Relaxed structures: GaAs0.5625Sb0.4375/Al0.75Ga0.25As on AlAs0.75Sb0.25(001)

Each layer is strained to the substrate's lattice, and an alloy is one quasirandom cell.

Bulk Al0.75Ga0.25As, strained in its (001) plane (12 Al, 16 As and 4 Ga atoms), relaxed in r2SCAN+rVV10:
32
Lattice="8.1883 0 0 0 8.1883 0 0 0 11.0736" pbc="T T T"
Al 8.187 -0.001 0.692
Ga 4.095 4.094 0.691
Al 8.187 4.095 0.69
Al 4.096 8.187 0.695
As 2.048 0.001 2.076
As 6.141 0 2.078
As 2.046 4.093 2.079
As 6.142 4.094 2.081
Al 2.046 2.046 3.461
Al 6.142 2.046 3.461
Al 2.046 6.142 3.461
Al 6.142 6.142 3.46
As 0 2.048 4.843
As 4.094 2.047 4.839
As 4.095 6.141 4.84
As 8.187 6.14 4.845
Al 0.001 0.002 6.227
Ga 4.094 0.001 6.23
Al 0.001 4.092 6.227
Ga 4.094 4.093 6.23
As 2.047 0 7.617
As 2.045 4.095 7.615
As 6.143 4.096 7.613
As 6.142 8.186 7.614
Al 2.049 2.049 8.994
Ga 6.139 2.048 8.997
Al 2.049 6.14 8.997
Al 6.138 6.14 9
As 0.002 2.047 10.382
As 4.092 2.045 10.382
As 0 6.142 10.38
As 4.093 6.143 10.38

A superlattice of the two layers (19 Al, 39 As, 29 Ga and 9 Sb atoms), relaxed in r2SCAN:
96
Lattice="8.1883 0 0 0 8.1883 0 0 0 34.326" pbc="T T T"
Ga 0.071 0.031 0.725
Ga 4.097 4.095 0.845
Ga 8.185 4.066 0.809
Ga 4.009 8.184 0.767
As 2.024 0.016 2.2
As 2.031 4.08 2.208
Sb 6.154 0.004 2.254
As 6.159 4.07 2.257
Ga 2.04 2.052 3.633
Ga 1.98 6.14 3.566
Ga 6.239 6.041 3.715
Ga 6.141 2.124 3.775
As 0.049 2.062 5.102
As 4.038 2.065 5.108
As 0.068 6.124 5.104
Sb 4.056 6.128 5.15
Ga 0.084 0.004 6.496
Ga 0.101 4.088 6.514
Ga 3.997 0.119 6.605
Ga 3.982 3.98 6.628
As 2.008 0.036 8.043
As 2.006 4.058 8.047
Sb 6.169 0.042 8.064
Sb 6.169 4.055 8.066
Ga 2.04 6.128 9.394
Ga 1.957 2.063 9.505
Ga 6.133 6.144 9.599
Ga 6.264 2.047 9.716
As 0.078 2.069 11.098
Sb 4.051 2.06 11.105
Sb 0.056 6.128 11.09
Sb 4.026 6.12 11.101
Ga 0.116 0.109 12.549
Ga 0.034 3.993 12.632
Ga 4.076 4.086 12.747
Ga 3.966 8.186 12.669
As 2 0.035 14.117
Sb 6.174 0.023 14.058
As 6.186 4.045 14.073
As 2.014 4.059 14.113
Ga 6.273 6.04 15.499
Ga 1.935 6.134 15.454
Ga 2.04 2.055 15.573
Ga 6.145 2.121 15.618
Sb 4.093 6.131 16.93
As 0.01 2.063 17.001
As 4.084 2.067 16.995
As 0.02 6.121 16.995
Al 8.187 0.005 18.373
Al 4.1 0.092 18.446
Al 0.017 4.087 18.405
Ga 4.076 4.028 18.463
As 2.031 0.014 19.802
As 6.16 0.016 19.805
As 2.03 4.081 19.844
As 6.157 4.082 19.811
Al 2.028 2.04 21.223
Al 6.161 2.049 21.214
Al 2.044 6.148 21.197
Al 6.142 6.143 21.188
As 4.096 2.045 22.58
As 8.186 2.046 22.62
As 4.096 6.145 22.577
As 8.184 6.144 22.589
Ga 4.096 0.001 23.984
Al 0 4.1 23.989
Ga 4.095 4.094 23.98
Al 8.187 8.184 23.992
As 2.047 4.098 25.38
As 6.141 4.099 25.378
As 2.048 8.187 25.381
As 6.14 8.184 25.379
Al 2.049 2.049 26.765
Ga 6.136 2.047 26.766
Al 2.05 6.141 26.771
Al 6.136 6.142 26.773
As 0 2.044 28.161
As 4.093 2.042 28.161
As 4.094 6.148 28.155
As 8.186 6.145 28.158
Ga 4.1 4.098 29.541
Al 8.179 4.095 29.543
Al 8.187 0 29.559
Al 4.095 8.185 29.56
As 2.046 4.097 30.915
As 6.139 4.099 30.95
As 2.049 8.186 30.954
As 6.138 8.184 30.953
Al 6.123 2.048 32.332
Al 2.065 2.069 32.311
Al 2.045 6.119 32.331
Al 6.139 6.141 32.353
As 0.011 2.071 33.675
As 4.083 2.064 33.73
As 0.009 6.122 33.725
As 4.081 6.121 33.729
